Relaxed structures from a DFT study of a Ga dangling bond (backed by three N) near the interface of SiO2 on the polar faces of GaN

They can include metastable forms and reference structures, such as a clean host or a free molecule. Learned potentials proposed many of the starting structures, and made any amorphous part.

A reaction's end (Ga79H7N75O74Si33, net moment 1 μB), relaxed in HSE06:
268
Lattice="11.4786 0 0 -0.4415 11.4701 0 0.483 -0.349 25.1699" pbc="T T T"
N 8.433 7.244 0.526
N 2.275 8.883 0.46
N 4.566 11.144 0.62
N 9.351 4.22 0.716
N 3.195 5.768 0.733
N 0.091 6.515 0.734
N 5.385 8.044 0.708
N 6.22 4.916 0.76
N 10.683 9.599 0.841
N 1.861 0.494 0.867
N 10.284 1.225 0.923
N 7.166 1.959 0.911
N 0.982 3.506 0.867
N 7.692 10.381 0.854
N 4.079 2.757 0.981
Ga 4.046 9.381 1.236
Ga 7.984 5.47 1.278
Ga 1.852 7.095 1.282
Ga 10.228 7.772 1.27
Ga 7.17 8.58 1.342
Ga 1 10.124 1.338
Ga 6.731 0.146 1.395
Ga 3.692 0.918 1.364
Ga 8.945 2.469 1.447
Ga 11.093 4.775 1.378
Ga 4.968 6.236 1.388
Ga 0.535 1.741 1.511
Ga 5.849 3.221 1.537
Ga 2.734 4.032 1.455
Ga 9.425 10.923 1.501
N 4.057 9.351 3.235
N 3.649 0.927 3.341
N 11.113 4.762 3.332
N 8.024 5.534 3.266
N 4.95 6.292 3.328
N 1.865 7.081 3.262
N 10.218 7.811 3.255
N 7.155 8.571 3.29
N 0.991 10.103 3.296
N 6.717 0.156 3.352
N 0.552 1.716 3.429
N 8.916 2.477 3.396
N 5.834 3.229 3.448
N 2.734 4.017 3.386
N 9.383 10.88 3.422
Ga 0.086 6.56 3.917
Ga 8.474 7.298 3.946
Ga 5.379 8.084 3.936
Ga 2.315 8.845 3.947
Ga 1.881 0.414 3.968
Ga 10.254 1.207 4.022
Ga 7.155 1.936 4.014
Ga 4.051 2.716 4.011
Ga 0.965 3.513 4.009
Ga 9.341 4.279 3.971
Ga 6.281 5.034 3.99
Ga 3.18 5.81 3.968
Ga 10.707 9.576 3.955
Ga 7.6 10.351 3.975
Ga 4.511 11.114 3.969
N 1.866 0.418 5.916
N 7.135 1.95 5.947
N 0.961 3.502 5.94
N 9.337 4.284 5.919
N 6.265 5.04 5.936
N 3.186 5.805 5.917
N 0.09 6.56 5.886
N 8.47 7.316 5.905
N 5.387 8.083 5.908
N 2.315 8.849 5.91
N 10.711 9.592 5.904
N 7.593 10.359 5.925
N 4.508 11.12 5.933
N 10.249 1.201 5.962
N 4.045 2.729 5.96
Ga 8.902 2.488 6.529
Ga 11.112 4.776 6.544
Ga 1.854 7.066 6.542
Ga 10.235 7.825 6.548
Ga 9.373 10.859 6.534
Ga 6.718 0.164 6.572
Ga 3.619 0.928 6.56
Ga 0.558 1.703 6.555
Ga 5.826 3.253 6.563
Ga 2.719 4.029 6.56
Ga 8.017 5.549 6.593
Ga 4.946 6.306 6.585
Ga 7.151 8.584 6.573
Ga 4.075 9.343 6.583
Ga 0.984 10.117 6.562
N 6.723 0.175 8.529
N 3.615 0.937 8.512
N 0.57 1.692 8.504
N 8.88 2.487 8.451
N 5.816 3.265 8.511
N 2.694 4.042 8.499
N 11.104 4.76 8.488
N 7.996 5.55 8.548
N 1.856 7.066 8.489
N 10.221 7.841 8.495
N 7.151 8.595 8.533
N 0.995 10.131 8.525
N 9.384 10.857 8.473
N 4.946 6.303 8.554
N 4.083 9.345 8.564
Ga 10.228 1.212 8.998
Ga 7.135 1.982 9.137
Ga 4.025 2.762 9.065
Ga 9.329 4.252 9.111
Ga 0.068 6.56 9.088
Ga 2.285 8.833 9.136
Ga 4.511 11.164 9.131
Ga 1.874 0.428 9.214
Ga 0.944 3.483 9.156
Ga 6.241 5.021 9.246
Ga 3.175 5.798 9.186
Ga 8.472 7.327 9.207
Ga 5.424 8.059 9.215
Ga 10.714 9.604 9.17
Ga 7.634 10.376 9.16
N 10.191 1.248 10.874
N 3.971 2.8 10.952
N 9.305 4.232 11.031
N 0.066 6.559 10.99
N 7.096 1.99 11.09
N 0.886 3.431 11.136
N 3.175 5.801 11.139
N 2.31 8.82 11.107
N 10.778 9.634 11.134
N 7.698 10.41 11.109
N 4.497 11.175 11.123
N 8.436 7.322 11.158
N 5.424 8.086 11.237
N 1.917 0.444 11.269
N 6.199 4.994 11.265
Ga 4.071 9.369 11.48
Ga 11.054 4.782 11.591
Ga 1.803 7.031 11.648
Ga 9.503 10.971 11.626
Ga 6.765 0.194 11.704
Ga 3.718 1.086 11.727
Ga 0.409 1.599 11.661
Ga 8.89 2.459 11.675
Ga 5.7 3.159 11.731
Ga 2.664 4.002 11.774
Ga 8.021 5.508 11.757
Ga 10.243 7.833 11.844
Ga 7.224 8.66 11.883
Ga 1.037 10.097 11.918
Ga 4.901 6.297 11.958
O 10.988 0.345 13.134
O 4.856 2.106 13.219
H 2.627 3.94 13.306
O 9.044 2.058 13.443
O 10.992 5.217 13.383
O 6.666 -0.023 13.465
O 8.328 5.248 13.513
H 0.509 6.186 13.514
O 1.343 6.8 13.483
O 1.557 9.786 13.633
O 7.289 9.014 13.671
O 4.837 6.325 13.801
H 1.936 6.387 14.147
Si 9.889 0.941 14.235
Si 9.687 5.307 14.337
Si 7.066 10.446 14.392
O 8.528 11.149 14.703
Si 4.937 2.455 14.825
O 6.104 3.595 14.942
O 3.279 8.088 14.881
Si 2.428 9.479 14.934
O 3.56 10.641 14.996
Si 4.041 6.686 15.151
O 3.481 2.998 15.295
O 2.806 5.566 15.314
O 9.746 6.665 15.252
O 9.854 4.086 15.359
O 10.704 1.603 15.469
O 6.133 10.337 15.729
O 5.332 1.231 15.787
O 0.92 3.605 15.768
Si 2.465 4.076 15.931
Si 4.734 11.104 16.012
Si 10.881 3.097 16.083
O 7.477 5.714 16.064
Si 6.84 4.211 16.251
O 1.555 9.453 16.28
Si 8.651 6.814 16.428
O 4.866 6.747 16.565
O 8.3 8.394 16.642
O 7.87 3.139 16.869
O 10.543 9.814 16.886
O 5.662 4.404 17.352
O 2.701 4.175 17.493
Si 0.543 9.534 17.512
Si 9.067 9.546 17.504
O 4.237 10.775 17.512
O 10.386 3.091 17.641
O 8.147 10.864 17.724
Si 5.348 5.897 17.895
O 9.213 6.352 17.878
Si 8.835 3.063 18.176
O 0.576 8.134 18.348
O 0.985 10.757 18.496
O 6.693 6.374 18.701
Si 2.815 4.861 18.93
Si 8.028 0.184 19.046
O 8.56 1.7 18.972
O 4.133 5.813 18.952
O 9.41 9.082 19.023
Si 4.891 -0.24 19.05
Si 8.222 5.895 19.08
O 6.443 0.142 19.18
O 8.422 4.286 19.169
O 1.517 5.771 19.22
O 4.046 1.117 19.315
Si 1.032 7.254 19.633
O 2.95 3.613 19.917
Si 1.219 -0.175 20.018
O 4.022 9.997 20.031
O 1.673 1.362 20.247
Si 3.15 2.063 20.283
O 2.299 7.991 20.301
Si 9.482 10.017 20.352
O 8.159 10.927 20.38
O 10.708 11.066 20.391
O 8.665 6.575 20.467
O 11.284 7.045 20.688
Si 2.868 9.345 20.973
O 1.665 10.421 21.039
Si 9.824 7.308 21.325
O 9.596 8.901 21.493
O 3.933 2.189 21.684
O 5.333 0.057 22.359
O 3.231 8.949 22.509
Si 4.81 1.491 22.826
O 9.656 6.743 22.857
O 5.727 8.978 23.429
O 4.907 4.51 23.516
O 1.107 7.669 23.539
O 6.012 2.267 23.59
O 9.762 2.257 23.635
O 11.05 4.605 23.566
O 2.316 5.073 23.575
O 8.342 4.431 23.651
O 6.964 6.593 23.676
O 7.767 -0.225 23.829
O 1.101 1.21 23.756
O 4.263 6.938 23.826
Si 2.268 8.724 23.813
O 8.323 8.663 23.82
Ga 5.584 10.715 23.799
O 9.889 10.683 23.847
Ga 0.748 5.917 23.947
O 1.623 10.224 23.892
O 3.678 1.05 23.969
Ga 6.583 4.029 23.979
Si 8.517 7.079 23.956
Ga 10.834 0.921 24.119
Si 9.771 3.793 24.063
Si 3.762 5.412 24.107
Si 5.723 7.581 24.109
Si 2.29 0.3 24.28
Si 8.425 10.191 24.257
H 1.475 3.103 25.015
H 11.114 9.371 24.997
H 7.62 1.576 25.057
H 4.639 2.429 25.137

A reaction's end (Ga79H7N75O74Si33, net moment 1 μB), relaxed in HSE06:
268
Lattice="11.4786 0 0 -0.4415 11.4701 0 0.483 -0.349 25.1699" pbc="T T T"
N 2.292 8.893 0.439
N 8.454 7.254 0.507
N 4.592 11.156 0.595
N 9.375 4.229 0.695
N 6.244 4.928 0.736
N 3.221 5.779 0.708
N 0.112 6.52 0.716
N 5.41 8.06 0.681
N 1.008 3.515 0.846
N 10.705 9.609 0.823
N 7.718 10.395 0.83
N 1.881 0.5 0.857
N 10.309 1.235 0.901
N 7.192 1.97 0.888
N 4.107 2.77 0.961
Ga 10.251 7.781 1.247
Ga 4.069 9.394 1.208
Ga 3.718 0.929 1.335
Ga 8.009 5.48 1.256
Ga 1.875 7.103 1.256
Ga 7.195 8.594 1.319
Ga 1.02 10.132 1.323
Ga 6.756 0.158 1.371
Ga 8.971 2.477 1.427
Ga 2.761 4.044 1.43
Ga 11.116 4.781 1.357
Ga 4.995 6.25 1.361
Ga 0.558 1.752 1.493
Ga 5.878 3.233 1.516
Ga 9.449 10.935 1.481
N 8.056 5.546 3.244
N 1.896 7.094 3.233
N 10.247 7.825 3.232
N 4.089 9.365 3.207
N 6.751 0.171 3.33
N 3.681 0.941 3.316
N 11.143 4.772 3.312
N 4.985 6.306 3.301
N 7.187 8.586 3.268
N 1.02 10.117 3.278
N 0.581 1.731 3.41
N 8.949 2.488 3.376
N 5.872 3.242 3.426
N 2.766 4.03 3.362
N 9.413 10.896 3.403
Ga 1.913 0.43 3.943
Ga 3.214 5.826 3.936
Ga 0.118 6.574 3.885
Ga 8.504 7.31 3.924
Ga 5.412 8.098 3.909
Ga 2.348 8.858 3.917
Ga 10.736 9.59 3.932
Ga 4.544 11.128 3.941
Ga 10.286 1.221 4.005
Ga 7.191 1.95 3.997
Ga 4.088 2.73 3.982
Ga 0.998 3.527 3.987
Ga 9.371 4.289 3.951
Ga 6.314 5.048 3.969
Ga 7.633 10.365 3.956
N 1.903 0.439 5.893
N 10.289 1.218 5.948
N 7.181 1.966 5.934
N 4.092 2.747 5.929
N 1.001 3.519 5.92
N 9.371 4.293 5.9
N 6.305 5.055 5.915
N 3.229 5.826 5.882
N 0.126 6.578 5.85
N 8.505 7.327 5.884
N 5.428 8.099 5.88
N 2.354 8.867 5.876
N 10.744 9.611 5.88
N 7.635 10.374 5.909
N 4.551 11.138 5.905
Ga 3.662 0.949 6.523
Ga 0.595 1.722 6.538
Ga 8.946 2.501 6.527
Ga 5.87 3.269 6.545
Ga 2.768 4.05 6.519
Ga 11.145 4.798 6.508
Ga 1.892 7.083 6.507
Ga 10.273 7.841 6.516
Ga 4.114 9.359 6.549
Ga 1.023 10.132 6.526
Ga 9.413 10.878 6.521
Ga 6.759 0.18 6.552
Ga 8.056 5.559 6.577
Ga 4.987 6.324 6.559
Ga 7.189 8.597 6.551
N 11.138 4.789 8.444
N 1.896 7.084 8.444
N 6.771 0.192 8.511
N 3.666 0.963 8.472
N 0.614 1.721 8.501
N 8.935 2.494 8.458
N 5.869 3.282 8.496
N 2.759 4.071 8.452
N 8.044 5.556 8.537
N 4.996 6.324 8.529
N 10.261 7.861 8.458
N 7.195 8.61 8.518
N 4.13 9.363 8.523
N 1.037 10.148 8.481
N 9.428 10.88 8.466
Ga 10.276 1.222 9.016
Ga 4.073 2.785 9.043
Ga 7.181 1.997 9.128
Ga 1.006 3.55 9.08
Ga 9.384 4.264 9.111
Ga 0.112 6.585 9.059
Ga 2.329 8.848 9.098
Ga 10.762 9.616 9.144
Ga 7.68 10.392 9.136
Ga 4.552 11.181 9.094
Ga 1.937 0.435 9.153
Ga 6.283 5.042 9.237
Ga 3.217 5.831 9.16
Ga 8.525 7.335 9.174
Ga 5.458 8.08 9.185
N 10.288 1.246 10.928
N 4.026 2.824 10.929
N 0.101 6.585 10.946
N 0.971 3.534 11.047
N 9.37 4.228 11.036
N 2.358 8.855 11.037
N 7.155 1.991 11.089
N 3.219 5.844 11.092
N 8.486 7.325 11.132
N 10.83 9.634 11.087
N 7.74 10.417 11.101
N 4.534 11.203 11.07
N 1.971 0.474 11.224
N 5.462 8.118 11.235
N 6.242 5.014 11.264
Ga 0.558 1.727 11.408
Ga 4.093 9.406 11.46
Ga 11.121 4.839 11.607
Ga 6.79 0.197 11.669
Ga 3.771 1.111 11.711
Ga 8.955 2.458 11.696
Ga 5.75 3.173 11.713
Ga 2.736 4.066 11.746
Ga 8.074 5.506 11.742
Ga 1.833 7.074 11.685
Ga 7.263 8.66 11.745
Ga 9.557 10.944 11.668
Ga 10.329 7.838 11.828
Ga 1.08 10.103 11.865
Ga 4.908 6.313 11.963
O 4.905 2.059 13.193
O 10.7 -0.041 13.308
H 2.694 3.948 13.272
O 8.961 1.95 13.441
O 11.096 5.202 13.389
O 1.531 7.142 13.444
O 6.099 11.163 13.374
O 8.41 5.322 13.498
O 1.652 9.89 13.556
H 0.945 6.419 13.702
O 4.795 6.368 13.79
O 7.411 9.006 13.75
H 8.019 8.442 14.248
Si 9.772 0.848 14.295
Si 9.79 5.309 14.312
Si 6.939 10.48 14.521
Si 4.947 2.425 14.803
O 6.12 3.562 14.905
Si 2.381 9.471 14.914
O 3.36 8.18 15.012
O 8.272 11.251 14.965
Si 3.948 6.678 15.138
O 3.406 10.73 15.088
O 3.489 2.948 15.264
O 9.877 4.07 15.331
O 9.776 6.655 15.267
O 10.67 1.562 15.437
O 2.811 5.51 15.374
O 5.384 1.198 15.758
O 0.932 3.522 15.751
O 5.949 10.217 15.753
Si 2.47 4.026 15.928
Si 10.885 3.052 16.052
O 7.504 5.659 16.052
Si 4.612 11.108 16.064
Si 6.847 4.163 16.228
O 1.398 9.412 16.187
Si 8.673 6.74 16.443
O 4.864 6.693 16.532
O 8.275 8.334 16.583
O 7.875 3.081 16.837
O 10.45 9.83 16.915
O 5.669 4.348 17.324
O 2.69 4.032 17.506
Si 0.476 9.534 17.476
Si 8.983 9.497 17.508
O 10.383 3.047 17.612
O 4.17 10.821 17.576
O 8.013 10.774 17.741
Si 5.327 5.845 17.853
O 9.212 6.323 17.902
Si 8.836 3.008 18.148
O 0.521 8.152 18.342
O 0.967 10.761 18.441
O 6.676 6.314 18.682
O 8.569 1.639 18.942
Si 2.779 4.811 18.897
O 4.115 5.738 18.915
O 9.307 9.003 19.017
Si 4.848 -0.211 19.11
Si 7.979 0.149 19.064
O 8.411 4.229 19.142
O 1.494 5.766 19.117
Si 8.198 5.838 19.082
O 6.398 0.175 19.235
O 4.004 1.143 19.368
Si 1.012 7.231 19.586
Si 1.177 -0.207 19.974
O 2.851 3.618 19.964
O 3.988 10.002 20.056
O 1.62 1.325 20.263
Si 3.078 2.071 20.322
O 2.286 7.95 20.268
Si 9.437 9.963 20.327
O 10.658 11.016 20.305
O 8.119 10.882 20.388
O 8.649 6.509 20.474
O 11.275 6.995 20.654
Si 2.823 9.312 20.951
O 1.595 10.36 20.996
Si 9.821 7.262 21.301
O 9.597 8.856 21.468
O 3.867 2.2 21.722
O 5.347 0.084 22.329
O 3.211 8.937 22.485
Si 4.806 1.504 22.817
O 9.67 6.729 22.847
O 5.737 8.993 23.397
O 4.93 4.531 23.485
O 11.074 4.6 23.544
O 1.097 7.679 23.535
O 6.013 2.282 23.572
O 9.781 2.259 23.616
O 8.361 4.428 23.629
O 2.336 5.091 23.553
O 1.128 1.222 23.742
O 6.983 6.605 23.655
O 7.788 -0.216 23.802
O 4.283 6.954 23.807
Si 2.265 8.728 23.8
O 8.343 8.672 23.799
Ga 5.604 10.732 23.764
O 9.911 10.691 23.821
Ga 0.762 5.92 23.926
Si 8.535 7.089 23.939
O 1.628 10.231 23.877
O 3.709 1.03 23.981
Si 9.791 3.796 24.042
Ga 6.6 4.04 23.955
Ga 10.86 0.928 24.098
Si 3.784 5.427 24.081
Si 5.743 7.597 24.082
Si 8.448 10.202 24.233
Si 2.307 0.303 24.272
H 7.649 1.589 25.034
H 1.499 3.11 24.994
H 11.138 9.381 24.978
H 4.677 2.445 25.118
